Relaxed crystal structures

ScZrOs2 (Fm-3m), relaxed in r2SCAN:
{"group": "Fm-3m", "cell": {"a": 6.47}, "sites": [["Sc", "4a", 0, 0, 0], ["Zr", "4b", 0.5, 0.5, 0.5], ["Os", "8c", 0.25, 0.25, 0.25]]}

ScZrNi2Sn2 (R3m), relaxed in r2SCAN:
{"group": "R3m", "cell": {"a": 4.327, "c": 21.285}, "sites": [["Sc", "3a", 0, 0, 0], ["Zr", "3a", 0, 0, 0.4975], ["Ni", "3a", 0, 0, 0.125], ["Ni", "3a", 0, 0, 0.6221], ["Sn", "3a", 0, 0, 0.2492], ["Sn", "3a", 0, 0, 0.7481]]}

Sc5Zr4N10 (C2/m), relaxed in r2SCAN:
{"group": "C2/m", "cell": {"a": 10.162, "b": 4.477, "c": 10.151, "beta": 90.08}, "sites": [["Sc", "2a", 0, 0, 0], ["Sc", "4i", 0.302, 0, 0.0963], ["Sc", "4i", 0.3998, 0, 0.7992], ["Zr", "4i", 0.0931, 0, 0.6952], ["Zr", "4i", 0.1999, 0, 0.4029], ["N", "2b", 0, 0.5, 0], ["N", "2c", 0, 0, 0.5], ["N", "4i", 0.0995, 0, 0.2029], ["N", "4i", 0.199, 0, 0.9003], ["N", "4i", 0.2837, 0, 0.6041], ["N", "4i", 0.3939, 0, 0.2875]]}

Sc7ZrN8 (Fm-3m), relaxed in r2SCAN:
{"group": "Fm-3m", "cell": {"a": 9.014}, "sites": [["Zr", "4a", 0, 0, 0], ["Sc", "4b", 0.5, 0.5, 0.5], ["Sc", "24d", 0, 0.25, 0.25], ["N", "8c", 0.25, 0.25, 0.25], ["N", "24e", 0.2488, 0, 0]]}

ScZrRu2 (Fm-3m), relaxed in r2SCAN:
{"group": "Fm-3m", "cell": {"a": 6.447}, "sites": [["Sc", "4a", 0, 0, 0], ["Zr", "4b", 0.5, 0.5, 0.5], ["Ru", "8c", 0.25, 0.25, 0.25]]}

ScZrCoSi2 (C2/m), relaxed in r2SCAN:
{"group": "C2/m", "cell": {"a": 9.822, "b": 3.916, "c": 9.417, "beta": 118.63}, "sites": [["Sc", "4i", 0.0005, 0, 0.1722], ["Zr", "4i", 0.1857, 0, 0.6001], ["Co", "4i", 0.2747, 0, 0.1262], ["Si", "4i", 0.3538, 0, 0.931], ["Si", "4i", 0.4888, 0, 0.6257]]}

ScMgZr (I4/mmm), relaxed in r2SCAN:
{"group": "I4/mmm", "cell": {"a": 4.405, "c": 15.546}, "sites": [["Sc", "4e", 0, 0, 0.1521], ["Zr", "4c", 0, 0.5, 0], ["Mg", "4e", 0, 0, 0.359]]}

ScZrPb (P4/nmm), relaxed in r2SCAN:
{"group": "P4/nmm", "origin": 2, "cell": {"a": 4.28, "c": 7.981}, "sites": [["Sc", "2c", 0.25, 0.25, 0.3324], ["Zr", "2a", 0.75, 0.25, 0], ["Pb", "2c", 0.25, 0.25, 0.7123]]}

Sc5Zr5Ga6 (Amm2), relaxed in r2SCAN:
{"group": "Amm2", "cell": {"a": 5.851, "b": 13.876, "c": 8.06}, "sites": [["Sc", "2a", 0, 0, 0], ["Sc", "8f", 0.25, 0.167, 0.2582], ["Zr", "2b", 0.5, 0, 0.5178], ["Zr", "4d", 0, 0.1198, 0.6391], ["Zr", "4e", 0.5, 0.1187, 0.8753], ["Ga", "2a", 0, 0, 0.3643], ["Ga", "2b", 0.5, 0, 0.1564], ["Ga", "4d", 0, 0.1991, 0.9561], ["Ga", "4e", 0.5, 0.1992, 0.5589]]}
